Relaxed structures: P21/c MoO2(010) on Fm-3m Li2S(110)

4 cells of MoO2(010) on 5 of Li2S(110), with [100] along [001]; the film is strained by +3.2% and +1.7% in the plane and −2.8% along its normal. The learned potential PET-MAD placed the film on the substrate, for up to three pairs of terminations. DFT then relaxed up to 6 Å on each side of the interface, with the rest of the substrate held and the rest of the film rigid, and the same atoms of each slab alone.

The interface (90 Li, 40 Mo, 80 O and 45 S atoms), relaxed in r2SCAN+rVV10:
255
Lattice="0 5.6598 0 -20.0104 0 0 0 0 43.2" pbc="T T F"
S -20.007 0 7.092
S -16.005 0 7.092
S -12.002 0 7.092
S -8 0 7.092
S -3.998 0 7.092
Li -18.008 1.264 7.162
Li -14.005 1.264 7.162
Li -10.003 1.264 7.162
Li -6.001 1.264 7.162
Li -1.999 1.264 7.162
Li -18.007 4.395 7.156
Li -14.005 4.395 7.156
Li -10.003 4.395 7.156
Li -6.001 4.395 7.156
Li -1.998 4.395 7.156
S -18.008 2.831 9.021
S -14.006 2.831 9.021
S -10.004 2.831 9.021
S -6.002 2.831 9.021
S -2 2.831 9.021
Li -16.008 1.399 9.063
Li -12.006 1.399 9.063
Li -8.004 1.399 9.063
Li -4.002 1.399 9.063
Li 0 1.399 9.063
Li -16.008 4.262 9.064
Li -12.006 4.262 9.064
Li -8.004 4.262 9.064
Li -4.002 4.262 9.064
Li 0 4.262 9.064
S -16.007 0 11.069
S -12.005 0 11.069
S -8.003 0 11.069
S -4.001 0 11.069
S 0.001 0 11.069
Li -18.009 1.413 11.052
Li -14.007 1.413 11.052
Li -10.005 1.413 11.052
Li -6.003 1.413 11.052
Li -2.001 1.413 11.052
Li -18.007 4.248 11.052
Li -14.005 4.248 11.052
Li -10.003 4.248 11.052
Li -6.001 4.248 11.052
Li -1.999 4.248 11.052
Li -16.008 1.415 13.043
Li -12.006 1.415 13.043
Li -8.004 1.415 13.043
Li -4.002 1.415 13.043
Li 0 1.415 13.043
S -18.009 2.83 13.043
S -14.007 2.83 13.043
S -10.005 2.83 13.043
S -6.003 2.83 13.043
S -2.001 2.83 13.043
Li -16.008 4.245 13.043
Li -12.006 4.245 13.043
Li -8.004 4.245 13.043
Li -4.002 4.245 13.043
Li 0 4.245 13.043
S -16.008 0 15.044
S -12.006 0 15.044
S -8.004 0 15.044
S -4.002 0 15.044
S 0 0 15.044
Li -18.009 1.415 15.044
Li -14.007 1.415 15.044
Li -10.005 1.415 15.044
Li -6.003 1.415 15.044
Li -2.001 1.415 15.044
Li -18.009 4.245 15.044
Li -14.007 4.245 15.044
Li -10.005 4.245 15.044
Li -6.003 4.245 15.044
Li -2.001 4.245 15.044
Li -16.008 1.415 17.045
Li -12.006 1.415 17.045
Li -8.004 1.415 17.045
Li -4.002 1.415 17.045
Li 0 1.415 17.045
S -18.009 2.83 17.045
S -14.007 2.83 17.045
S -10.005 2.83 17.045
S -6.003 2.83 17.045
S -2.001 2.83 17.045
Li -16.008 4.245 17.045
Li -12.006 4.245 17.045
Li -8.004 4.245 17.045
Li -4.002 4.245 17.045
Li 0 4.245 17.045
S -20.007 0.012 19.019
S -16.007 0.044 19.03
Li -10.029 1.315 18.987
Li -18.008 1.438 19.038
Li -13.98 1.446 18.989
Li -2.014 1.42 19.045
Li -18.008 4.268 19.009
Li -13.976 4.288 18.995
S -12.014 5.627 19.006
S -4.024 0.011 19.123
Li -6.019 1.421 19.118
Li -10.034 4.163 19.05
Li -2.011 4.26 19.054
Li -6.026 4.231 19.153
S -8.01 5.608 19.184
Li -15.881 1.601 20.916
S -10.124 2.629 20.894
S -13.965 2.945 20.923
Li -16.02 4.303 20.936
Li -12.161 1.331 20.951
Li -0.006 1.394 21.018
S -1.991 2.84 21.002
S -17.947 2.874 21.017
Li -19.946 4.235 21.003
Li -8.054 1.475 21.09
Li -3.986 1.483 21.126
Li -11.899 4.191 21.116
S -6.029 2.877 21.23
Li -4.004 4.285 21.184
Li -8.294 4.047 21.273
Li -14.136 4.491 22.665
Li -17.963 1.217 22.759
Li -1.809 4.203 22.93
S -15.462 0.694 23.048
Li -10.696 1.842 23.05
S -19.969 5.553 22.974
Li -1.778 1.493 23.108
S -12.186 5.565 23.116
Li -6.239 4.513 23.212
S -3.723 0.253 23.309
Li -18.085 4.077 23.408
Li -13.475 2.045 23.494
Li -5.542 2.056 23.601
S -8.537 3.698 23.824
O -6.735 0.443 24.23
O -18.671 2.343 24.21
O -14.53 3.691 24.307
Li -10.328 5.163 24.309
O -9.52 1.075 24.378
O -11.8 2.824 24.399
O -1.778 2.904 24.357
O -4.815 3.674 24.501
O -17.333 5.358 24.703
Mo -15.148 5.428 25.245
Mo -12.974 4.247 25.305
Mo -10.047 2.76 25.381
Mo -0.184 2.801 25.422
Mo -3.179 4.134 25.437
Mo -5.139 5.525 25.415
Mo -7.997 1.301 25.536
Mo -17.947 1.188 25.571
O -13.473 0.261 26.246
O -16.205 1.564 26.248
O -11.012 4.471 26.158
O -6.06 1.542 26.326
O -1.085 4.339 26.32
O -3.443 0.118 26.422
O -18.505 3.059 26.517
O -8.435 2.858 26.611
O -10.943 1.638 26.706
O -0.956 1.59 26.672
O -15.939 4.452 26.709
O -8.556 0.031 26.801
O -3.593 2.881 26.832
O -13.569 2.986 26.787
O -6.021 4.462 26.756
O -18.681 0.109 26.918
Mo -12.633 1.363 27.747
Mo -15.455 2.81 27.726
Mo -10.537 5.645 27.73
Mo -2.614 1.341 27.814
Mo -5.5 2.791 27.756
Mo -17.601 4.133 27.826
Mo -0.526 5.622 27.76
Mo -7.615 4.147 27.871
O -14.502 1.209 28.666
O -4.479 1.216 28.714
O -9.522 4.06 28.72
O -17.131 2.514 28.823
O -19.503 4.071 28.755
O -12.195 5.358 28.772
O -2.182 5.358 28.834
O -7.133 2.525 28.873
O -19.686 1.113 29.092
O -9.669 1.103 29.076
O -14.673 3.944 29.082
O -4.659 3.941 29.082
O -12.007 2.625 29.171
O -1.988 2.633 29.174
O -17.007 5.466 29.187
O -6.988 5.476 29.203
Mo -10.11 2.76 30.088
Mo -0.105 2.76 30.088
Mo -15.113 5.589 30.088
Mo -5.107 5.589 30.088
Mo -18.016 1.361 30.172
Mo -8.011 1.361 30.172
Mo -13.014 4.191 30.172
Mo -3.009 4.191 30.172
O -16.13 1.472 31.114
O -6.125 1.472 31.114
O -11.127 4.302 31.114
O -1.122 4.302 31.114
O -13.469 0.171 31.199
O -3.463 0.171 31.199
O -18.471 3 31.199
O -8.466 3 31.199
O -10.949 1.594 31.445
O -0.944 1.594 31.445
O -15.951 4.424 31.445
O -5.946 4.424 31.445
O -18.641 0.068 31.563
O -8.636 0.068 31.563
O -13.639 2.898 31.563
O -3.633 2.898 31.563
Mo -15.505 2.79 32.444
Mo -5.5 2.79 32.444
Mo -10.502 5.62 32.444
Mo -0.497 5.62 32.444
Mo -12.625 1.323 32.502
Mo -2.62 1.323 32.502
Mo -17.628 4.153 32.502
Mo -7.622 4.153 32.502
O -14.473 1.23 33.51
O -4.468 1.23 33.51
O -19.475 4.06 33.51
O -9.47 4.06 33.51
O -17.171 2.548 33.596
O -7.165 2.548 33.596
O -12.168 5.378 33.596
O -2.163 5.378 33.596
O -19.694 1.105 33.899
O -9.689 1.105 33.899
O -14.691 3.935 33.899
O -4.686 3.935 33.899
O -12.041 2.562 33.984
O -2.036 2.562 33.984
O -17.044 5.391 33.984
O -7.038 5.391 33.984
Mo -15.187 0.021 34.745
Mo -5.182 0.021 34.745
Mo -10.184 2.85 34.745
Mo -0.179 2.85 34.745
Mo -17.958 1.418 34.864
Mo -7.953 1.418 34.864
Mo -12.956 4.248 34.864
Mo -2.95 4.248 34.864
O -16.279 1.184 35.819
O -6.273 1.184 35.819
O -11.276 4.014 35.819
O -1.271 4.014 35.819
O -19.087 2.216 36.176
O -9.082 2.216 36.176
O -14.085 5.045 36.176
O -4.08 5.045 36.176

The strained slab of P21/c MoO2(010) alone (40 Mo and 80 O atoms), relaxed in r2SCAN+rVV10:
120
Lattice="0 5.6598 0 -20.0104 0 0 0 0 25.6" pbc="T T F"
O -19 2.048 6.769
O -8.995 2.048 6.769
O -13.998 4.878 6.769
O -3.993 4.878 6.769
O -11.952 2.794 7.224
O -1.948 2.793 7.225
O -16.955 5.623 7.225
O -6.95 5.624 7.224
Mo -10.222 2.733 8.017
Mo -0.216 2.734 8.017
Mo -15.224 5.563 8.017
Mo -5.219 5.563 8.017
Mo -17.975 1.274 8.187
Mo -7.97 1.274 8.187
Mo -12.972 4.104 8.187
Mo -2.967 4.104 8.187
O -16.125 1.614 8.873
O -6.12 1.614 8.873
O -11.122 4.444 8.873
O -1.117 4.444 8.873
O -13.452 0.164 9.062
O -3.447 0.164 9.062
O -18.455 2.994 9.062
O -8.45 2.994 9.062
O -18.679 0.064 9.433
O -8.674 0.064 9.433
O -10.962 1.627 9.389
O -0.957 1.627 9.389
O -13.677 2.894 9.433
O -3.671 2.894 9.433
O -15.965 4.457 9.389
O -5.96 4.457 9.389
Mo -15.534 2.822 10.434
Mo -5.529 2.822 10.434
Mo -10.532 5.652 10.434
Mo -0.526 5.652 10.434
Mo -12.645 1.331 10.473
Mo -2.64 1.331 10.473
Mo -17.648 4.161 10.473
Mo -7.643 4.161 10.473
O -14.54 1.227 11.352
O -4.535 1.226 11.352
O -19.542 4.056 11.352
O -9.537 4.056 11.352
O -17.207 2.534 11.492
O -7.202 2.534 11.492
O -12.205 5.363 11.492
O -2.2 5.363 11.492
O -19.704 1.115 11.759
O -9.699 1.115 11.759
O -12.037 2.643 11.841
O -2.032 2.643 11.84
O -14.702 3.945 11.759
O -4.697 3.945 11.759
O -17.04 5.473 11.841
O -7.034 5.473 11.84
Mo -18.047 1.367 12.843
Mo -8.042 1.367 12.843
Mo -10.141 2.766 12.759
Mo -0.136 2.766 12.759
Mo -13.045 4.197 12.843
Mo -3.04 4.197 12.843
Mo -15.144 5.596 12.759
Mo -5.138 5.596 12.759
O -16.161 1.479 13.785
O -6.156 1.479 13.785
O -11.158 4.309 13.785
O -1.153 4.309 13.785
O -13.5 0.177 13.87
O -3.494 0.177 13.87
O -18.502 3.007 13.87
O -8.497 3.007 13.87
O -10.98 1.6 14.116
O -0.975 1.6 14.116
O -15.982 4.43 14.116
O -5.977 4.43 14.116
O -18.672 0.075 14.234
O -8.667 0.075 14.234
O -13.67 2.905 14.234
O -3.664 2.905 14.234
Mo -15.536 2.797 15.115
Mo -5.531 2.797 15.115
Mo -10.533 5.627 15.115
Mo -0.528 5.627 15.115
Mo -12.656 1.33 15.173
Mo -2.651 1.33 15.173
Mo -17.659 4.159 15.173
Mo -7.653 4.159 15.173
O -14.504 1.237 16.181
O -4.499 1.237 16.181
O -19.506 4.067 16.181
O -9.501 4.067 16.181
O -17.202 2.554 16.267
O -7.197 2.554 16.267
O -12.199 5.384 16.267
O -2.194 5.384 16.267
O -19.725 1.111 16.57
O -9.72 1.111 16.57
O -14.722 3.941 16.57
O -4.717 3.941 16.57
O -12.072 2.568 16.655
O -2.067 2.568 16.655
O -17.075 5.398 16.655
O -7.069 5.398 16.655
Mo -15.218 0.027 17.416
Mo -5.213 0.027 17.416
Mo -10.215 2.857 17.416
Mo -0.21 2.857 17.416
Mo -17.989 1.425 17.534
Mo -7.984 1.425 17.534
Mo -12.987 4.255 17.534
Mo -2.981 4.255 17.534
O -16.31 1.19 18.49
O -6.304 1.19 18.49
O -11.307 4.02 18.49
O -1.302 4.02 18.49
O -19.118 2.222 18.847
O -9.113 2.222 18.847
O -14.116 5.052 18.847
O -4.111 5.052 18.847
